Relaxed crystal structures

Ba2La3Al2O9 (I4/mmm), relaxed in r2SCAN:
{"group": "I4/mmm", "cell": {"a": 3.805, "c": 31.187}, "sites": [["La", "2b", 0, 0, 0.5], ["La", "4e", 0, 0, 0.3804], ["Ba", "4e", 0, 0, 0.207], ["Al", "4e", 0, 0, 0.061], ["O", "2a", 0, 0, 0], ["O", "8g", 0, 0.5, 0.0605], ["O", "4e", 0, 0, 0.1232], ["O", "4e", 0, 0, 0.3044]]}

Ba2SrLa2Al2O9 (I4/mmm), relaxed in r2SCAN:
{"group": "I4/mmm", "cell": {"a": 3.792, "c": 31.805}, "sites": [["Sr", "2b", 0, 0, 0.5], ["La", "4e", 0, 0, 0.3854], ["Ba", "4e", 0, 0, 0.204], ["Al", "4e", 0, 0, 0.058], ["O", "2a", 0, 0, 0], ["O", "8g", 0, 0.5, 0.0634], ["O", "4e", 0, 0, 0.1256], ["O", "4e", 0, 0, 0.3046]]}

BaLaScRuSiO3 (P4/nmm), relaxed in r2SCAN:
{"group": "P4/nmm", "origin": 2, "cell": {"a": 4.154, "c": 15.46}, "sites": [["La", "2c", 0.75, 0.75, 0.1685], ["Ba", "2c", 0.75, 0.75, 0.4094], ["Sc", "2c", 0.25, 0.25, 0.2899], ["Ru", "2a", 0.75, 0.25, 0], ["Si", "2c", 0.25, 0.25, 0.0726], ["O", "4f", 0.75, 0.25, 0.2724], ["O", "2c", 0.25, 0.25, 0.421]]}

BaLaScRuSiO3 (P4/nmm), relaxed in PBEsol:
{"group": "P4/nmm", "origin": 2, "cell": {"a": 4.121, "c": 15.303}, "sites": [["La", "2c", 0.75, 0.75, 0.169], ["Ba", "2c", 0.75, 0.75, 0.4093], ["Sc", "2c", 0.25, 0.25, 0.2898], ["Ru", "2a", 0.75, 0.25, 0], ["Si", "2c", 0.25, 0.25, 0.0751], ["O", "4f", 0.75, 0.25, 0.2722], ["O", "2c", 0.25, 0.25, 0.4218]]}

BaLaScIrSiO3 (P4/nmm), relaxed in r2SCAN:
{"group": "P4/nmm", "origin": 2, "cell": {"a": 4.111, "c": 15.727}, "sites": [["La", "2c", 0.75, 0.75, 0.1712], ["Ba", "2c", 0.75, 0.75, 0.4106], ["Sc", "2c", 0.25, 0.25, 0.2921], ["Ir", "2a", 0.75, 0.25, 0], ["Si", "2c", 0.25, 0.25, 0.0788], ["O", "4f", 0.75, 0.25, 0.2745], ["O", "2c", 0.25, 0.25, 0.4217]]}

BaLaLuRuSiO3 (P4/nmm), relaxed in r2SCAN:
{"group": "P4/nmm", "origin": 2, "cell": {"a": 4.257, "c": 15.445}, "sites": [["La", "2c", 0.75, 0.75, 0.1625], ["Ba", "2c", 0.75, 0.75, 0.4098], ["Lu", "2c", 0.25, 0.25, 0.2869], ["Ru", "2a", 0.75, 0.25, 0], ["Si", "2c", 0.25, 0.25, 0.0686], ["O", "4f", 0.75, 0.25, 0.2666], ["O", "2c", 0.25, 0.25, 0.4253]]}

BaLaLuReSiO3 (P4/nmm), relaxed in r2SCAN:
{"group": "P4/nmm", "origin": 2, "cell": {"a": 4.19, "c": 16.078}, "sites": [["La", "2c", 0.75, 0.75, 0.1728], ["Ba", "2c", 0.75, 0.75, 0.413], ["Lu", "2c", 0.25, 0.25, 0.2934], ["Re", "2a", 0.75, 0.25, 0], ["Si", "2c", 0.25, 0.25, 0.0818], ["O", "4f", 0.75, 0.25, 0.2723], ["O", "2c", 0.25, 0.25, 0.4275]]}

BaLaScOsSiO3 (P4/nmm), relaxed in r2SCAN:
{"group": "P4/nmm", "origin": 2, "cell": {"a": 4.145, "c": 15.557}, "sites": [["La", "2c", 0.75, 0.75, 0.1702], ["Ba", "2c", 0.75, 0.75, 0.4099], ["Sc", "2c", 0.25, 0.25, 0.291], ["Os", "2a", 0.75, 0.25, 0], ["Si", "2c", 0.25, 0.25, 0.076], ["O", "4f", 0.75, 0.25, 0.2736], ["O", "2c", 0.25, 0.25, 0.4214]]}

BaLaAlOsSiO3 (P4/nmm), relaxed in r2SCAN:
{"group": "P4/nmm", "origin": 2, "cell": {"a": 3.98, "c": 15.691}, "sites": [["La", "2c", 0.75, 0.75, 0.1781], ["Ba", "2c", 0.75, 0.75, 0.4114], ["Al", "2c", 0.25, 0.25, 0.298], ["Os", "2a", 0.75, 0.25, 0], ["Si", "2c", 0.25, 0.25, 0.0818], ["O", "4f", 0.75, 0.25, 0.2821], ["O", "2c", 0.25, 0.25, 0.414]]}

SrLaScIrSiO3 (P4/nmm), relaxed in r2SCAN:
{"group": "P4/nmm", "origin": 2, "cell": {"a": 4.08, "c": 15.394}, "sites": [["La", "2c", 0.75, 0.75, 0.1761], ["Sr", "2c", 0.75, 0.75, 0.4134], ["Sc", "2c", 0.25, 0.25, 0.3013], ["Ir", "2a", 0.75, 0.25, 0], ["Si", "2c", 0.25, 0.25, 0.0812], ["O", "4f", 0.75, 0.25, 0.2832], ["O", "2c", 0.25, 0.25, 0.4313]]}

BaLaScOsSiO3 (Pbcm), relaxed in r2SCAN:
{"group": "Pbcm", "cell": {"a": 15.726, "b": 5.932, "c": 5.907}, "sites": [["Ba", "4d", 0.1733, 0.494, 0.25], ["La", "4d", 0.4109, 0.479, 0.25], ["Sc", "4d", 0.3118, -0.0013, 0.25], ["Os", "4c", 0.001, 0.25, 0], ["Si", "4d", 0.0733, -0.0025, 0.25], ["O", "4c", 0.3091, 0.25, 0], ["O", "4c", 0.6719, 0.25, 0], ["O", "4d", 0.4454, 0.0656, 0.25]]}

BaLaScOsSiO3 (P4/nmm), relaxed in r2SCAN:
{"group": "P4/nmm", "origin": 2, "cell": {"a": 4.116, "c": 15.841}, "sites": [["La", "2c", 0.75, 0.75, 0.1744], ["Ba", "2c", 0.75, 0.75, 0.4116], ["Sc", "2c", 0.25, 0.25, 0.2934], ["Si", "2a", 0.75, 0.25, 0], ["Os", "2c", 0.25, 0.25, 0.0763], ["O", "4f", 0.75, 0.25, 0.2769], ["O", "2c", 0.25, 0.25, 0.422]]}
